Relaxed surfaces of GaS2 (P-1)

Miller indices refer to the conventional cell with roughly a = 3.7 Å, b = 5.9 Å, c = 7.6 Å, alpha = 102.9°, beta = 96.2°, gamma = 99.4°. A slab's termination, or an adsorbate's site, needn't be the most stable one. Unless it was free, the lattice is the bulk crystal's, which may come from another functional.

A (010) slab (6 Ga and 12 S atoms), relaxed in r2SCAN+D4:
18
Lattice="3.6814 0 0 0.8998 7.4354 0 0 0 26.4254" pbc="T T F"
S 2.893 4.848 6.946
S 3.113 1.009 7.408
Ga 1.048 5.472 8.246
Ga 2.895 2.977 8.366
S 0.144 0.051 9.141
S 1.056 3.593 9.662
S 2.416 5.968 11.875
S 2.499 2.057 12.342
Ga 2.402 4.062 13.247
Ga 4.253 6.573 13.179
S 3.256 1.143 14.083
S 4.239 4.666 14.551
S 1.918 7.041 16.763
S 1.93 3.148 17.284
Ga 2.86 0.222 18.059
Ga 1.925 5.163 18.179
S 2.642 2.19 19.017
S 3.762 5.786 19.479
